Relaxed structures from a DFT study of a Si vacancy near the interface of SiO2 on Si(110)

They can include metastable forms and reference structures, such as a clean host or a free molecule. Learned potentials proposed many of the starting structures, and made any amorphous part.

A periodic cell (H6O73Si151, charge -2), relaxed in r2SCAN:
230
Lattice="10.8886 0 0 0 11.5491 0 -0.1241 0.8352 31.0585" pbc="T T T"
Si 1.561 4.09 0.563
Si 1.552 0.315 0.658
Si 7.98 2.161 0.689
Si 2.913 6.038 0.725
Si 8.014 6.093 0.654
Si 1.492 7.896 0.707
Si 2.952 2.203 0.817
Si 2.781 9.869 0.757
Si 8.109 9.932 0.838
Si 6.669 0.217 0.883
Si 6.732 4.141 0.895
Si 6.728 8.038 0.881
Si 0.066 0.298 2.535
Si 9.55 2.199 2.508
Si 0.079 4.115 2.47
Si 9.57 6.042 2.479
Si 0.052 7.959 2.589
Si 4.124 6.034 2.744
Si 4.052 9.886 2.747
Si 9.591 9.909 2.652
Si 5.41 0.252 2.827
Si 4.113 2.211 2.833
Si 5.471 4.121 2.842
Si 5.439 7.99 2.81
Si 1.339 4.124 4.516
Si 8.256 6.042 4.505
Si 1.35 0.284 4.55
Si 8.255 2.194 4.557
Si 2.716 6.037 4.613
Si 1.36 7.964 4.58
Si 6.891 7.968 4.636
Si 2.7 9.901 4.639
Si 8.249 9.897 4.605
Si 6.882 0.272 4.651
Si 2.699 2.207 4.666
Si 6.901 4.119 4.67
Si 0.034 0.28 6.507
Si 4.122 2.203 6.548
Si 0.027 4.118 6.479
Si 4.128 6.035 6.519
Si 9.566 6.05 6.483
Si 0.048 7.967 6.537
Si 5.489 7.968 6.532
Si 4.128 9.903 6.53
Si 9.575 9.896 6.547
Si 5.501 0.284 6.567
Si 9.554 2.194 6.561
Si 5.509 4.114 6.576
Si 1.418 0.271 8.421
Si 1.408 4.12 8.401
Si 8.183 6.046 8.409
Si 6.849 0.299 8.51
Si 2.784 2.199 8.473
Si 6.854 4.099 8.513
Si 2.797 6.023 8.461
Si 1.44 7.969 8.464
Si 6.827 7.973 8.464
Si 2.799 9.914 8.477
Si 8.184 9.904 8.451
Si 8.248 2.198 8.577
Si 0.022 0.296 10.316
Si 0.015 4.103 10.296
Si 9.544 6.039 10.327
Si 0.007 7.974 10.346
Si 4.144 2.197 10.408
Si 4.168 5.996 10.397
Si 5.452 7.972 10.382
Si 4.164 9.944 10.421
Si 9.55 9.912 10.361
Si 5.582 0.324 10.501
Si 5.587 4.065 10.503
Si 9.553 2.199 10.612
Si 1.336 4.147 12.229
Si 2.717 6.048 12.246
Si 8.138 6.048 12.235
Si 2.681 2.2 12.256
Si 1.363 7.978 12.272
Si 6.803 7.984 12.293
Si 2.713 9.906 12.287
Si 8.148 9.901 12.266
Si 1.332 11.808 12.256
Si 7.021 0.413 12.443
Si 7.03 3.975 12.445
Si 8.8 2.192 13.235
Si 10.633 0.412 13.996
Si 10.639 3.976 13.964
Si 4.073 2.178 14.139
Si 4.075 6.066 14.15
Si 9.522 6.053 14.109
Si 5.406 4.122 14.156
Si -0.023 7.97 14.193
Si 5.397 7.992 14.21
Si 4.023 9.903 14.235
Si 9.52 9.89 14.157
Si 5.412 11.801 14.159
Si 8.158 2.203 15.69
Si 1.32 4.067 15.804
Si 8.035 6.036 15.946
Si 2.691 2.169 16.026
Si 2.635 6.014 15.993
Si 8.038 9.915 16.009
Si 1.183 11.896 15.951
Si 6.747 4.071 16.064
Si 1.287 7.962 16.142
Si 2.577 9.942 16.123
Si 6.753 11.877 16.071
Si 6.686 7.984 16.179
Si 9.555 2.332 17.688
Si 0.116 4.182 17.755
Si 9.449 5.928 17.761
Si 3.965 5.95 17.933
Si 10.621 7.958 17.949
Si 9.367 9.965 17.898
Si 10.771 11.834 17.932
Si 4.048 2.179 17.983
Si 5.413 4.097 18.008
Si 5.407 11.799 17.993
Si 5.204 7.934 18.098
Si 3.907 9.996 18.11
O 8.461 2.745 18.882
O 8.547 5.499 19.097
H 3.168 2.185 19.194
O 0.946 4.318 19.21
O 3.061 5.915 19.321
O 8.486 10.098 19.306
O 0.78 11.629 19.326
O 6.312 4.13 19.42
O 6.331 11.691 19.37
O 3.046 10.281 19.519
Si 7.919 4.091 19.605
O 6.005 7.668 19.554
Si 1.825 5.308 20.149
Si 0.203 7.908 20.218
Si 7.389 10.83 20.221
Si 1.663 10.663 20.282
O 0.96 6.55 20.73
O 0.951 9.272 20.715
H 9.776 7.92 20.892
O 8.379 3.976 21.148
Si 6.067 8.166 21.075
O 6.659 9.67 21.096
O 8.071 11.857 21.283
O 2.374 4.483 21.432
O 1.828 11.436 21.701
O 4.597 8.222 21.777
O 6.924 7.173 22.061
O 3.006 2.072 22.341
O 4.859 3.94 22.281
Si 3.263 3.664 22.471
Si 8.705 4.547 22.604
O 6.533 1.967 22.725
O 9.144 6.114 22.688
Si 7.649 0.806 22.756
Si 2.002 0.943 22.903
O 9.919 3.708 23.248
Si 8.077 7.219 23.216
Si 6.02 3.39 23.278
O 0.63 1.639 23.419
O 7.306 4.362 23.429
Si 4.441 8.318 23.38
O 8.402 8.816 23.398
O 6.991 11.128 23.55
O 8.949 1.282 23.572
O 3.209 9.27 23.765
Si 10.15 2.277 23.964
O 2.893 4.025 24.024
O 4.11 6.845 23.989
O 5.816 8.885 24.042
H 0.368 9.582 24.011
Si 7.228 9.672 24.162
O 2.616 11.738 24.207
O 5.324 3.27 24.749
O 7.847 6.789 24.789
O 0.818 9.842 24.818
Si 2.39 10.233 24.774
Si 3.881 3.775 25.294
Si 3.595 6.672 25.519
O 10.105 2.507 25.576
O 1.995 6.92 25.616
O 7.636 9.889 25.715
O 10.277 7.121 25.927
O 9.048 4.848 26.134
O 3.995 5.201 26.063
Si 8.801 6.447 26.059
O 3.287 2.651 26.279
O 2.923 10.057 26.298
H 6.708 12.211 26.261
O 4.345 7.814 26.371
Si 0.806 7.041 26.702
Si 9.478 3.42 26.76
Si 6.826 10.842 26.763
O 5.376 10.204 26.975
Si 4.099 9.252 27.073
O 8.105 7.023 27.4
O 8.167 2.77 27.466
O 1.421 1.298 27.6
Si 2.696 2.277 27.727
O 0.893 5.774 27.687
O 1.052 8.305 27.668
O 10.524 3.582 27.989
O 7.552 10.845 28.205
O 9.924 12.012 28.379
O 2.225 3.641 28.468
O 9.745 9.408 28.537
O 3.797 1.497 28.627
Si 0.838 4.467 28.608
O 3.885 8.882 28.638
O 7.438 4.945 28.739
Si 7.501 3.348 28.829
Si 7.436 6.546 28.79
Si 0.601 12.11 28.78
O 5.974 2.848 28.906
O 5.919 7.115 28.874
Si 0.425 9.165 28.867
O 1.177 10.601 28.93
Si 8.985 10.791 28.904
Si 4.84 2.061 29.731
Si 4.787 7.984 29.653
O 8.355 2.912 30.146
O 8.317 7.003 30.085
O 0.74 1.318 30.205
O 0.616 4.846 30.164
O 0.564 8.49 30.326
O 3.793 6.994 30.46
O 8.868 10.886 30.504
O 5.558 0.9 30.595
O 4.023 3.041 30.721
O 5.563 8.987 30.651
H 3.587 10.707 30.663
H 5.641 5.02 30.827

A periodic cell (H6O73Si151, charge -2), relaxed in r2SCAN:
230
Lattice="10.8886 0 0 0 11.5491 0 -0.1241 0.8352 31.0585" pbc="T T T"
Si 1.53 4.101 0.545
Si 1.51 0.321 0.634
Si 7.939 2.165 0.641
Si 7.975 6.088 0.645
Si 2.878 6.052 0.694
Si 1.446 7.903 0.691
Si 2.737 9.873 0.729
Si 6.638 0.215 0.848
Si 2.916 2.205 0.784
Si 8.08 9.931 0.822
Si 6.684 4.14 0.857
Si 6.697 8.04 0.869
Si 0.039 4.118 2.445
Si 0.023 0.301 2.512
Si 9.508 2.202 2.452
Si 9.527 6.044 2.455
Si 0.004 7.961 2.568
Si 9.55 9.912 2.636
Si 4.082 6.045 2.711
Si 4.006 9.888 2.716
Si 5.36 0.254 2.78
Si 4.062 2.212 2.805
Si 5.415 4.123 2.794
Si 5.4 7.998 2.791
Si 1.302 0.284 4.531
Si 8.191 2.196 4.477
Si 1.297 4.128 4.489
Si 8.203 6.043 4.471
Si 6.821 0.268 4.604
Si 2.647 2.206 4.639
Si 6.843 4.125 4.616
Si 2.665 6.046 4.573
Si 1.308 7.969 4.553
Si 6.843 7.973 4.622
Si 2.649 9.899 4.605
Si 8.199 9.907 4.583
Si 9.506 2.201 6.447
Si -0.024 4.127 6.445
Si 9.512 6.056 6.441
Si -0.005 0.293 6.496
Si 5.426 0.265 6.513
Si 4.069 2.2 6.517
Si 5.436 4.119 6.508
Si 4.063 6.045 6.48
Si -0.025 7.973 6.496
Si 5.44 7.966 6.519
Si 4.049 9.881 6.512
Si 9.524 9.91 6.524
Si 1.392 0.295 8.421
Si 6.786 0.28 8.433
Si 8.146 2.209 8.387
Si 1.36 4.119 8.374
Si 6.78 4.141 8.422
Si 8.154 6.037 8.368
Si 2.702 6.05 8.404
Si 2.682 9.874 8.448
Si 8.137 9.891 8.43
Si 2.779 2.238 8.477
Si 1.289 7.935 8.457
Si 6.78 7.961 8.455
Si 9.529 2.159 10.309
Si -0.034 4.103 10.271
Si 4.08 6.074 10.311
Si -0.016 11.779 10.321
Si 5.436 0.326 10.366
Si 4.211 2.347 10.399
Si 9.286 5.858 10.424
Si 10.733 7.824 10.378
Si 5.414 8.008 10.389
Si 9.504 9.839 10.351
Si 4.068 9.935 10.363
Si 5.651 4.324 10.478
Si 6.869 0.34 12.232
Si 2.737 2.236 12.236
Si 8.141 2.434 12.19
Si 1.331 4.13 12.207
Si 7.463 5.079 12.213
Si 2.706 6.05 12.23
Si 8.087 9.809 12.234
Si 1.369 11.834 12.237
Si 6.795 7.738 12.28
Si 1.291 7.936 12.253
Si 2.67 9.879 12.27
Si 5.638 4.301 14.003
Si 9.277 5.859 13.969
Si 9.536 2.155 14.055
Si 4.221 2.33 14.062
Si -0.038 4.096 14.134
Si 4.097 6.088 14.143
Si 10.72 7.822 14.114
Si 9.489 9.833 14.129
Si -0.025 11.773 14.144
Si 5.435 11.873 14.106
Si 5.401 8.029 14.168
Si 4.043 9.943 14.202
Si 1.47 4.095 15.945
Si 2.843 2.196 15.994
Si 8.212 2.208 15.992
Si 8.078 6.034 15.984
Si 2.703 6.063 16.017
Si 8.075 9.896 16.025
Si 6.79 11.856 16.034
Si 6.768 4.101 16.054
Si 1.236 7.928 16.081
Si 2.632 9.874 16.129
Si 1.362 11.869 16.063
Si 6.7 7.977 16.156
Si 0.177 4.187 17.838
Si 9.505 5.938 17.797
Si 9.629 2.33 17.896
Si 9.427 9.974 17.916
Si 4.119 2.172 17.985
Si 5.451 4.099 18.004
Si 4.022 5.976 17.951
Si 10.677 7.965 17.977
Si -0.028 11.837 17.993
Si 5.442 11.78 17.962
Si 5.281 7.929 18.121
Si 3.964 9.953 18.113
O 8.587 2.747 19.123
O 8.612 5.506 19.138
H 3.187 2.156 19.156
O 0.988 4.334 19.297
O 3.103 5.936 19.328
O 8.558 10.124 19.33
O 6.385 11.667 19.325
O 6.366 4.136 19.401
O 0.848 11.615 19.387
O 3.12 10.272 19.523
O 6.089 7.668 19.573
Si 7.956 4.13 19.687
Si 1.892 5.336 20.194
Si 7.431 10.842 20.224
Si 0.276 7.93 20.254
Si 1.758 10.66 20.323
O 1.029 6.575 20.778
O 1.045 9.275 20.757
H 9.841 7.948 20.913
Si 6.118 8.179 21.091
O 6.703 9.686 21.104
O 8.287 4.101 21.257
O 8.069 11.897 21.282
O 2.475 4.524 21.464
O 1.959 11.46 21.717
O 4.638 8.23 21.778
O 6.97 7.192 22.088
O 3.089 2.107 22.372
O 4.94 3.989 22.357
Si 3.342 3.698 22.511
Si 8.73 4.59 22.703
Si 7.69 0.833 22.77
O 6.587 2.007 22.79
O 9.189 6.152 22.789
Si 2.079 0.972 22.92
O 9.973 3.722 23.24
Si 8.1 7.26 23.26
O 0.701 1.674 23.418
Si 6.079 3.419 23.372
Si 4.457 8.337 23.379
O 8.424 8.853 23.435
O 9.018 1.285 23.55
O 7.373 4.37 23.589
O 7.023 11.161 23.565
O 3.212 9.274 23.762
Si 10.207 2.288 23.954
O 4.127 6.863 23.994
O 5.825 8.921 24.039
O 2.929 4.059 24.051
Si 7.239 9.706 24.181
O 2.682 11.775 24.236
H 0.402 9.182 24.521
O 0.793 10.052 24.622
Si 2.392 10.264 24.745
O 5.343 3.283 24.823
O 7.832 6.84 24.829
Si 3.892 3.8 25.335
Si 3.609 6.7 25.524
O 10.124 2.529 25.567
O 2.005 6.967 25.62
O 7.617 9.916 25.742
O 10.292 7.16 25.912
O 9.082 4.882 26.127
O 3.994 5.235 26.094
Si 8.812 6.477 26.07
O 3.263 2.679 26.299
O 2.877 10.031 26.282
H 6.713 12.252 26.272
O 4.368 7.844 26.365
Si 9.472 3.435 26.741
Si 0.812 7.034 26.71
Si 6.796 10.88 26.771
O 5.327 10.273 26.946
Si 4.083 9.28 27.059
O 8.138 2.797 27.414
O 8.133 7.042 27.42
O 1.382 1.301 27.581
Si 2.66 2.273 27.73
O 0.892 5.745 27.652
O 1.029 8.293 27.685
O 10.492 3.579 27.995
O 7.499 10.857 28.225
O 9.879 12.018 28.357
O 2.191 3.625 28.495
O 9.706 9.417 28.504
O 3.755 1.478 28.621
Si 0.809 4.459 28.607
O 3.87 8.908 28.622
O 7.38 4.955 28.695
Si 7.456 3.357 28.779
Si 7.414 6.554 28.781
Si 0.556 12.115 28.76
O 5.933 2.841 28.854
O 5.903 7.142 28.853
Si 0.38 9.172 28.861
O 1.133 10.607 28.913
Si 8.947 10.796 28.894
Si 4.763 8 29.635
Si 4.813 2.053 29.704
O 8.308 2.92 30.096
O 0.576 4.873 30.149
O 8.293 6.988 30.081
O 0.69 1.324 30.184
O 0.499 8.503 30.32
O 3.758 7.006 30.425
O 8.856 10.877 30.497
O 5.541 0.89 30.552
O 5.53 8.996 30.643
H 3.542 10.709 30.635
O 4.006 3.031 30.705
H 5.609 5.032 30.774

A periodic cell (H6O73Si151, charge -3, net moment 1 μB), relaxed in r2SCAN:
230
Lattice="10.8886 0 0 0 11.5491 0 -0.1241 0.8352 31.0585" pbc="T T T"
Si 1.546 4.094 0.562
Si 1.552 0.322 0.662
Si 7.975 2.165 0.669
Si 2.896 6.041 0.728
Si 8.018 6.095 0.671
Si 1.475 7.902 0.7
Si 2.947 2.212 0.817
Si 2.772 9.869 0.76
Si 8.102 9.935 0.84
Si 6.659 0.221 0.865
Si 6.73 4.146 0.895
Si 6.726 8.034 0.895
Si 0.059 0.298 2.536
Si 9.546 2.201 2.478
Si 0.065 4.124 2.465
Si 9.549 6.045 2.49
Si 0.034 7.957 2.576
Si 4.113 6.04 2.74
Si 4.041 9.881 2.75
Si 9.579 9.909 2.653
Si 5.393 0.252 2.804
Si 4.103 2.216 2.834
Si 5.461 4.127 2.835
Si 5.435 7.991 2.822
Si 8.238 2.196 4.506
Si 1.321 4.131 4.517
Si 8.26 6.037 4.54
Si 1.343 0.282 4.56
Si 6.869 0.268 4.621
Si 2.7 6.042 4.605
Si 1.332 7.959 4.573
Si 2.683 9.889 4.639
Si 8.233 9.894 4.607
Si 2.685 2.213 4.667
Si 6.891 4.127 4.662
Si 6.882 7.957 4.657
Si 0.025 0.27 6.518
Si 5.472 0.272 6.524
Si 4.112 2.207 6.549
Si 9.553 2.195 6.48
Si 0.009 4.135 6.482
Si 4.106 6.04 6.515
Si 0.016 7.953 6.528
Si 4.111 9.884 6.532
Si 9.559 9.889 6.546
Si 5.497 4.129 6.568
Si 9.523 6.047 6.558
Si 5.491 7.955 6.568
Si 1.415 0.268 8.447
Si 6.823 0.267 8.448
Si 8.176 2.201 8.41
Si 1.384 4.124 8.412
Si 1.391 7.96 8.446
Si 2.765 2.212 8.473
Si 6.839 4.144 8.506
Si 2.766 6.042 8.452
Si 6.834 7.939 8.515
Si 2.775 9.872 8.478
Si 8.174 9.882 8.453
Si 8.238 6.044 8.566
Si 9.54 2.208 10.332
Si -0.002 4.153 10.316
Si -0.006 11.813 10.338
Si 4.143 2.225 10.393
Si 4.129 6.04 10.388
Si 0.008 7.933 10.356
Si 4.143 9.847 10.419
Si 9.544 9.87 10.366
Si 5.446 11.811 10.361
Si 5.545 4.154 10.477
Si 5.551 7.921 10.5
Si 9.502 6.043 10.611
Si 2.694 2.194 12.247
Si 8.139 2.213 12.24
Si 1.329 4.111 12.247
Si 2.693 6.045 12.257
Si 1.326 7.974 12.304
Si 2.708 9.878 12.295
Si 8.157 9.881 12.277
Si 1.355 11.806 12.261
Si 6.82 11.812 12.254
Si 6.981 4.275 12.391
Si 6.977 7.846 12.442
Si 8.665 6.073 13.112
Si 10.663 4.294 14.006
Si 4.069 2.17 14.136
Si 9.571 2.211 14.09
Si 5.413 4.087 14.147
Si 10.642 7.769 14.059
Si 4.093 6.056 14.15
Si 5.418 7.998 14.22
Si 4.036 9.895 14.24
Si 9.549 9.854 14.164
Si -0.031 11.805 14.176
Si 5.413 11.809 14.152
Si 8.057 6.055 15.59
Si 1.362 4.116 15.805
Si 2.718 2.187 16.036
Si 8.186 2.207 15.986
Si 6.777 4.123 16.046
Si 2.654 6.051 16
Si 1.196 7.932 15.999
Si 8.062 9.883 16.013
Si 1.319 11.841 16.1
Si 6.779 11.843 16.055
Si 6.706 7.943 16.191
Si 2.611 9.855 16.154
Si 9.444 5.929 17.5
Si 0.129 4.201 17.729
Si 9.6 2.336 17.875
Si 3.985 5.969 17.934
Si 10.627 7.931 17.885
Si 9.398 9.959 17.903
Si 4.085 2.183 17.972
Si 5.431 4.104 17.981
Si 5.41 11.779 17.974
Si 10.808 11.831 18.008
Si 5.261 7.918 18.131
Si 3.938 9.943 18.14
O 8.43 5.514 18.768
O 8.581 2.778 19.121
H 3.2 2.189 19.182
O 0.923 4.378 19.2
O 3.094 5.904 19.335
O 8.517 10.078 19.32
O 6.373 11.688 19.333
O 6.319 4.111 19.403
O 0.802 11.638 19.409
O 3.064 10.26 19.546
Si 7.926 4.197 19.557
O 6.052 7.641 19.597
Si 1.835 5.322 20.141
Si 0.2 7.886 20.17
Si 7.414 10.832 20.206
Si 1.685 10.634 20.316
O 0.986 6.565 20.739
O 0.932 9.253 20.698
H 9.763 7.88 20.831
O 8.384 4.376 21.089
Si 6.099 8.184 21.098
O 6.671 9.695 21.101
O 8.088 11.865 21.271
O 2.364 4.467 21.42
O 4.626 8.246 21.798
O 1.858 11.387 21.754
O 6.965 7.223 22.111
O 3.029 2.065 22.334
O 4.863 3.967 22.261
Si 3.271 3.664 22.451
Si 8.72 4.675 22.605
Si 7.663 0.843 22.73
O 6.591 2.044 22.673
O 9.205 6.215 22.838
Si 2.013 0.95 22.908
O 9.898 3.721 23.156
Si 6.044 3.445 23.251
Si 8.091 7.306 23.285
O 0.641 1.679 23.389
O 7.317 4.43 23.415
Si 4.45 8.359 23.395
O 8.404 8.906 23.447
O 6.955 11.201 23.541
O 8.969 1.287 23.558
O 3.213 9.307 23.774
Si 10.152 2.316 23.917
O 2.905 4.028 24.006
O 4.121 6.883 23.999
H 0.371 9.609 24.022
O 5.811 8.947 24.07
Si 7.211 9.759 24.182
O 2.604 11.774 24.243
O 5.346 3.299 24.722
O 7.805 6.88 24.846
O 0.822 9.858 24.832
Si 2.391 10.26 24.79
Si 3.897 3.788 25.274
O 10.101 2.579 25.526
Si 3.593 6.691 25.521
O 1.991 6.933 25.611
O 7.62 10 25.728
O 10.27 7.158 25.928
O 3.997 5.214 26.046
O 9.028 4.897 26.123
Si 8.79 6.498 26.081
H 6.607 0.724 26.319
O 3.311 2.66 26.262
O 2.928 10.076 26.312
O 4.334 7.826 26.389
Si 9.469 3.463 26.731
Si 0.802 7.07 26.697
Si 6.791 10.904 26.801
O 5.373 10.202 27.024
Si 4.088 9.26 27.099
O 8.163 2.799 27.435
O 8.116 7.065 27.433
O 1.416 1.325 27.582
Si 2.698 2.298 27.705
O 0.883 5.809 27.689
O 1.052 8.339 27.653
O 10.522 3.612 27.956
O 7.547 10.91 28.225
O 2.226 3.671 28.428
O 9.925 12.049 28.386
O 9.742 9.448 28.518
O 3.788 1.514 28.612
Si 0.835 4.488 28.592
O 7.426 4.962 28.712
O 3.862 8.883 28.659
Si 7.489 3.365 28.804
Si 7.425 6.562 28.803
Si 0.606 12.139 28.774
O 5.961 2.865 28.877
O 5.904 7.124 28.873
Si 0.421 9.195 28.855
O 1.178 10.628 28.913
Si 8.986 10.827 28.912
Si 4.833 2.077 29.717
Si 4.775 7.984 29.668
O 8.34 2.921 30.118
O 8.305 7.01 30.093
O 0.758 1.343 30.197
O 0.616 4.844 30.15
O 0.559 8.511 30.306
O 3.781 6.985 30.461
O 8.876 10.895 30.511
O 5.558 0.912 30.566
O 4.012 3.049 30.709
O 5.554 8.982 30.664
H 3.579 10.711 30.665
H 5.649 5.027 30.816

A periodic cell (H6O73Si151, charge -2), relaxed in r2SCAN:
230
Lattice="10.8886 0 0 0 11.5491 0 -0.1241 0.8352 31.0585" pbc="T T T"
Si 1.554 4.09 0.555
Si 1.56 0.321 0.66
Si 7.983 2.16 0.668
Si 2.903 6.038 0.723
Si 8.007 6.094 0.687
Si 1.483 7.9 0.695
Si 2.956 2.21 0.816
Si 2.779 9.868 0.755
Si 8.11 9.937 0.836
Si 6.665 0.22 0.863
Si 6.731 4.137 0.897
Si 6.728 8.042 0.899
Si 0.068 0.296 2.537
Si 9.553 2.198 2.479
Si 0.075 4.118 2.465
Si 9.561 6.043 2.515
Si 0.045 7.958 2.579
Si 4.119 6.039 2.74
Si 4.047 9.882 2.747
Si 9.587 9.909 2.652
Si 5.401 0.251 2.804
Si 4.111 2.215 2.833
Si 5.467 4.125 2.84
Si 5.44 7.991 2.829
Si 8.246 2.193 4.506
Si 1.337 4.128 4.511
Si 1.355 0.28 4.558
Si 6.875 0.268 4.619
Si 2.711 6.042 4.606
Si 8.255 6.041 4.56
Si 1.346 7.96 4.568
Si 2.695 9.889 4.638
Si 8.243 9.897 4.604
Si 2.696 2.211 4.667
Si 6.896 4.123 4.667
Si 6.886 7.966 4.664
Si 0.041 0.271 6.519
Si 5.481 0.272 6.522
Si 4.122 2.206 6.547
Si 9.563 2.193 6.478
Si 0.023 4.129 6.473
Si 4.116 6.039 6.514
Si 0.028 7.958 6.521
Si 4.12 9.886 6.532
Si 9.57 9.893 6.543
Si 5.503 4.128 6.571
Si 9.547 6.046 6.568
Si 5.497 7.956 6.572
Si 1.43 0.267 8.45
Si 6.828 0.268 8.445
Si 8.184 2.2 8.404
Si 1.402 4.12 8.396
Si 2.78 6.04 8.45
Si 1.408 7.96 8.434
Si 8.181 9.885 8.449
Si 2.783 2.213 8.473
Si 6.845 4.14 8.508
Si 6.842 7.944 8.518
Si 2.789 9.87 8.48
Si 8.236 6.043 8.582
Si 9.543 2.207 10.325
Si 0.015 4.144 10.298
Si 0.026 7.946 10.34
Si -0.001 11.814 10.333
Si 4.154 2.231 10.397
Si 4.139 6.039 10.389
Si 4.157 9.842 10.421
Si 9.548 9.874 10.358
Si 5.448 11.811 10.355
Si 5.564 4.161 10.485
Si 5.57 7.914 10.506
Si 9.548 6.046 10.615
Si 2.7 2.189 12.244
Si 8.135 2.2 12.232
Si 1.341 4.106 12.226
Si 2.699 6.045 12.254
Si 1.341 7.98 12.283
Si 2.717 9.883 12.29
Si 8.155 9.889 12.267
Si 1.358 11.806 12.254
Si 6.809 11.81 12.251
Si 6.996 4.265 12.417
Si 6.998 7.847 12.462
Si 8.701 6.07 13.155
Si 10.646 4.257 13.961
Si 10.631 7.805 14.015
Si 4.062 2.168 14.135
Si 9.551 2.187 14.085
Si 4.092 6.055 14.15
Si 5.406 4.083 14.153
Si 5.415 7.997 14.223
Si 4.031 9.894 14.238
Si 9.53 9.875 14.157
Si -0.024 11.803 14.17
Si 5.407 11.807 14.152
Si 8.031 6.048 15.597
Si 1.334 4.133 15.787
Si 2.693 2.194 16.021
Si 8.178 2.2 15.988
Si 2.646 6.051 15.993
Si 1.167 7.913 15.985
Si 8.052 9.883 16.01
Si 6.763 4.112 16.053
Si 2.587 9.845 16.138
Si 1.307 11.839 16.101
Si 6.768 11.84 16.055
Si 6.695 7.945 16.195
Si 9.432 5.931 17.501
Si 0.115 4.202 17.726
Si 9.59 2.335 17.879
Si 3.971 5.965 17.935
Si 10.611 7.933 17.882
Si 9.384 9.962 17.902
Si 4.057 2.184 17.963
Si 5.414 4.098 17.986
Si 5.383 11.772 17.963
Si 10.798 11.83 18.013
Si 5.25 7.911 18.139
Si 3.915 9.929 18.133
O 8.398 5.513 18.746
O 8.567 2.782 19.115
H 3.174 2.184 19.173
O 0.929 4.374 19.18
O 3.084 5.908 19.335
O 8.487 10.083 19.303
O 6.337 11.681 19.324
O 6.303 4.104 19.404
O 0.795 11.633 19.407
O 3.048 10.25 19.536
Si 7.91 4.2 19.557
O 6.033 7.636 19.603
Si 1.828 5.316 20.141
Si 0.189 7.882 20.169
Si 7.388 10.834 20.201
Si 1.676 10.63 20.319
O 0.968 6.555 20.729
O 0.919 9.248 20.692
H 9.745 7.876 20.811
O 8.383 4.395 21.079
Si 6.083 8.182 21.106
O 6.655 9.693 21.094
O 8.067 11.872 21.253
O 2.353 4.458 21.414
O 4.61 8.251 21.802
O 1.856 11.384 21.751
O 6.952 7.225 22.119
O 3.025 2.061 22.332
O 4.853 3.97 22.254
Si 3.264 3.66 22.451
Si 8.713 4.683 22.602
Si 7.655 0.849 22.719
O 6.587 2.053 22.659
O 9.195 6.223 22.838
Si 2.008 0.947 22.91
O 9.89 3.725 23.146
Si 6.036 3.45 23.243
Si 8.081 7.311 23.294
O 0.636 1.681 23.38
O 7.308 4.439 23.404
Si 4.439 8.363 23.401
O 8.392 8.912 23.446
O 8.966 1.288 23.538
O 6.947 11.208 23.529
O 3.195 9.302 23.78
Si 10.145 2.319 23.906
O 2.899 4.027 24.005
O 4.123 6.884 24.004
O 5.799 8.96 24.071
H 0.35 9.613 24.058
Si 7.201 9.77 24.18
O 2.594 11.771 24.244
O 5.342 3.299 24.714
Si 2.383 10.259 24.801
O 7.805 6.888 24.859
O 0.813 9.862 24.86
Si 3.894 3.788 25.271
O 10.092 2.579 25.516
Si 3.598 6.691 25.526
O 1.997 6.936 25.618
O 7.615 10.016 25.725
O 10.277 7.16 25.933
O 3.998 5.211 26.047
O 9.029 4.9 26.125
Si 8.796 6.502 26.088
H 6.597 0.734 26.329
O 3.311 2.66 26.26
O 2.933 10.076 26.319
O 4.342 7.824 26.396
Si 9.473 3.464 26.726
Si 0.808 7.072 26.702
Si 6.788 10.913 26.805
O 5.377 10.202 27.038
Si 4.093 9.259 27.103
O 8.17 2.803 27.439
O 8.137 7.065 27.452
O 1.425 1.322 27.59
Si 2.705 2.299 27.705
O 0.889 5.814 27.699
O 1.057 8.341 27.661
O 10.531 3.61 27.948
O 7.551 10.918 28.227
O 2.232 3.67 28.434
O 9.931 12.052 28.389
O 9.743 9.448 28.523
O 3.8 1.519 28.612
Si 0.84 4.486 28.589
O 7.448 4.965 28.741
O 3.869 8.877 28.665
Si 7.505 3.365 28.811
Si 7.449 6.564 28.821
Si 0.612 12.139 28.778
O 5.976 2.871 28.892
O 5.93 7.131 28.897
Si 0.422 9.195 28.859
O 1.18 10.628 28.93
Si 8.99 10.83 28.909
Si 4.843 2.079 29.717
Si 4.785 7.984 29.673
O 8.356 2.914 30.125
O 8.326 7.006 30.123
O 0.759 1.344 30.204
O 0.616 4.837 30.153
O 0.553 8.51 30.314
O 3.796 6.979 30.467
O 8.884 10.896 30.512
O 5.561 0.91 30.57
O 4.024 3.049 30.715
O 5.548 8.988 30.68
H 3.589 10.711 30.665
H 5.644 5.027 30.825
